Relaxed surfaces of BaSr4O5 (R-3m)

Miller indices refer to the conventional cell with roughly a = 3.7 Å, c = 45.2 Å. A slab's termination, or an adsorbate's site, needn't be the most stable one. Unless it was free, the lattice is the bulk crystal's, which may come from another functional.

A (1 0 -1 10) slab (4 Ba, 20 O and 16 Sr atoms), relaxed in r2SCAN+rVV10:
40
Lattice="3.682 0 0 0 18.4675 0 0 0 23.8113" pbc="T T F"
Ba 1.841 5.554 7.804
O 0 7.588 7.999
Sr 1.841 9.436 8.011
O 0 0.007 8.146
Sr 1.841 1.809 8.069
O 0 3.614 8.067
O 0 11.251 8.131
Sr 1.841 13.06 8.101
Sr 1.841 16.667 8.103
O 0 14.859 8.172
O 1.841 5.469 10.488
O 1.841 9.462 10.486
Sr 0 0.038 10.624
O 1.841 1.851 10.562
Sr 0 3.688 10.566
Ba 0 7.443 10.561
Sr 0 11.24 10.61
O 1.841 13.053 10.617
O 1.841 16.687 10.6
Sr 0 14.865 10.656
O 0 0.06 13.212
Sr 1.841 1.882 13.155
O 0 3.693 13.194
Sr 1.841 5.507 13.202
Ba 1.841 9.304 13.25
Sr 1.841 13.059 13.245
O 0 14.896 13.249
Sr 1.841 16.709 13.187
O 0 7.284 13.326
O 0 11.278 13.324
O 1.841 1.887 15.639
Sr 0 0.079 15.709
Sr 0 3.686 15.71
O 1.841 5.496 15.681
O 1.841 13.133 15.744
Sr 0 14.937 15.742
O 1.841 16.74 15.666
Sr 0 7.311 15.8
O 1.841 9.159 15.812
Ba 0 11.193 16.007

A (10-17) slab (8 Ba, 40 O and 32 Sr atoms), relaxed in r2SCAN+rVV10:
80
Lattice="7.364 0 0 -1.841 16.8353 0 0 0 27.2416" pbc="T T F"
Ba 0 0.609 7.487
O 1.641 2.228 8.153
O 5.723 2.229 8.153
Sr 3.682 3.76 8.434
Sr 0 3.998 8.568
O 1.875 5.66 8.917
O 5.489 5.66 8.917
Sr 0 7.414 9.168
Sr 3.682 7.362 9.156
O 1.835 9.158 9.517
O 5.529 9.158 9.517
Sr -0.002 10.922 9.72
Sr 3.683 10.909 9.715
O 5.523 16.274 9.868
O 1.84 12.689 10.02
O 5.524 12.678 10.046
Sr 0.015 14.457 10.217
Sr 3.667 14.452 10.217
Ba 1.886 1.321 10.564
Ba 5.478 1.319 10.564
O 1.842 16.143 10.595
O 3.682 3.354 10.892
O 0.001 3.401 11.024
Sr 1.855 5.133 11.336
Sr 5.509 5.133 11.336
O -0.001 6.97 11.621
O 3.683 6.961 11.684
Sr 1.839 8.738 11.955
Sr 5.525 8.738 11.954
O 0.007 10.541 12.206
O 3.675 10.547 12.19
Sr 1.841 12.333 12.489
Sr 5.523 12.326 12.495
O -0.03 14.142 12.703
O 3.711 14.14 12.706
Sr 1.841 15.928 13.05
Sr 5.523 15.925 13.1
O 1.801 0.836 13.323
O 5.563 0.836 13.322
Ba 0 2.83 13.613
Ba 3.682 2.807 13.628
O 1.881 4.801 13.919
O 5.483 4.8 13.92
Sr 3.682 6.547 14.141
Sr 0 6.544 14.192
O 1.871 8.331 14.538
O 5.494 8.332 14.535
Sr 3.682 10.147 14.747
Sr 0 10.14 14.753
O 1.834 11.931 15.036
O 5.53 11.926 15.052
Sr 0.002 13.734 15.287
Sr 3.68 13.734 15.288
O 1.842 15.502 15.62
O 5.522 15.511 15.558
Sr 1.827 0.504 15.905
Sr 5.537 0.504 15.905
O 3.681 2.236 16.218
O 0 2.283 16.35
O -0.001 6.329 16.647
Ba 1.796 4.316 16.678
Ba 5.568 4.318 16.678
Sr 1.826 8.016 17.024
Sr 5.538 8.02 17.024
O 0.001 9.783 17.222
O 3.681 9.794 17.196
O 3.682 6.198 17.374
Sr 1.843 11.55 17.521
Sr 5.522 11.564 17.527
O 0.006 13.314 17.725
O 3.676 13.314 17.725
Sr 1.841 15.059 18.074
Sr 5.523 15.111 18.086
O -0.034 16.812 18.324
O 3.716 16.813 18.325
Sr 3.682 1.639 18.674
Sr 0 1.877 18.808
O 2.041 3.409 19.088
O 5.323 3.408 19.089
Ba 3.682 5.028 19.755

A (1 0 -1 10) slab (6 Ba, 30 O and 24 Sr atoms), relaxed in r2SCAN+rVV10 with the first 20 atoms held:
60
Lattice="3.682 0 0 0 18.4675 0 0 0 29.0265" pbc="T T F"
O 0 11.272 13.115
Sr 1.841 13.083 13.14
O 0 0.057 13.209
Sr 1.841 1.871 13.233
Ba 1.841 9.291 13.209
O 0 14.898 13.163
Sr 1.841 16.711 13.186
O 0 3.684 13.256
Sr 1.841 5.499 13.279
O 0 7.31 13.304
O 1.841 13.107 15.723
Sr 0 14.918 15.748
Sr 0 0.079 15.794
O 1.841 1.893 15.817
Sr 0 3.706 15.84
Ba 0 11.126 15.817
O 1.841 16.733 15.77
O 1.841 5.52 15.864
Sr 0 7.334 15.886
O 1.841 9.146 15.911
Ba 1.841 5.542 7.826
O 0 7.563 7.988
Sr 1.841 9.418 7.985
Sr 1.841 13.064 8.04
Sr 1.841 1.821 8.115
O 0 3.617 8.117
O 0 11.238 8.064
O 0 14.879 8.121
Sr 1.841 16.689 8.089
O 0 0.028 8.163
O 1.841 9.443 10.476
Sr 0 11.239 10.548
O 1.841 13.07 10.548
Sr 0 0.046 10.646
O 1.841 1.856 10.624
Sr 0 3.685 10.626
O 1.841 5.461 10.555
Ba 0 7.425 10.558
Sr 0 14.879 10.6
O 1.841 16.698 10.6
O 0 0.094 18.402
Sr 1.841 1.904 18.381
O 0 3.72 18.427
Sr 1.841 5.539 18.427
Sr 1.841 16.732 18.401
O 0 7.348 18.479
Sr 1.841 9.178 18.479
Ba 1.841 12.993 18.468
O 0 14.957 18.471
O 0 10.975 18.55
Sr 0 0.129 20.911
O 1.841 1.922 20.864
Sr 0 3.729 20.938
O 1.841 5.538 20.906
O 1.841 16.801 20.91
Sr 0 7.354 20.986
O 1.841 9.179 20.963
Sr 0 10.999 21.041
O 1.841 12.855 21.038
Ba 0 14.876 21.201
